Relaxed point defects in InAgTe2 (I-42d)

Each is one defect in a periodic cell, named by the atoms that it adds and removes. Nearby atoms may have rearranged, and its site needn't be the most stable one. Unless it was free, the lattice is the bulk crystal's, which may come from another functional.

One In vacancy (Ag16In15Te32), relaxed in r2SCAN+rVV10:
63
Lattice="-12.9536 0 0 0 -12.9536 0 19.4304 19.4304 12.7558" pbc="T T T"
In -6.479 -6.477 0
In -0.002 -6.476 0.016
Ag -9.803 -9.842 0.105
Ag -3.155 -3.11 0.105
Te -1.407 -1.408 1.387
Te 1.404 1.409 1.387
Te -8.156 -8.122 1.586
Te -1.639 -8.129 1.601
Te -4.803 -4.832 1.586
Te 1.634 -4.824 1.601
Te -8.174 -1.603 1.574
Te -4.784 1.605 1.573
In -0.103 -3.13 3.098
Ag -3.142 -0.148 3.07
Ag 3.135 0.148 3.073
In 0.097 3.129 3.097
Ag -3.232 -6.487 3.191
Ag 3.226 -6.466 3.19
In -6.498 -3.215 3.166
In -6.461 3.214 3.165
Te 1.64 -1.576 4.737
Te -1.646 1.576 4.735
Te -1.603 -4.869 4.768
Te 4.867 -4.889 4.791
Te -4.839 -1.57 4.759
Te 4.834 1.57 4.76
Te -4.872 4.888 4.791
Te 1.597 4.869 4.767
Ag -0.004 0 6.322
In 3.214 -3.227 6.375
Ag 6.474 -0.001 6.378
In -3.22 3.226 6.375
In 3.248 3.26 6.381
Ag -0.002 6.476 6.377
Ag 6.474 6.476 6.434
In 9.7 9.694 6.381
Te 1.585 1.607 7.965
Te 8.044 1.64 7.997
Te 4.896 4.834 8.02
Te 11.344 4.876 7.988
Te 1.604 8.077 7.988
Te 8.05 8.119 8.02
Te 4.904 11.313 7.997
Te 11.363 11.347 7.965
Ag 12.962 3.247 9.566
Ag 12.94 9.705 9.566
In 9.689 12.935 9.59
In 3.259 12.973 9.59
Ag 6.622 3.338 9.683
In 9.605 6.377 9.658
In 3.343 6.577 9.659
Ag 6.327 9.616 9.685
Te 14.603 4.84 11.156
Te 11.298 8.114 11.156
Te 8.077 11.259 11.182
Te 14.596 11.277 11.17
Te 4.87 14.648 11.183
Te 11.306 14.63 11.171
Te 7.884 5.07 11.368
Te 5.065 7.883 11.369
Ag 16.318 9.631 12.65
In 12.951 6.477 12.74
Ag 9.586 16.279 12.652
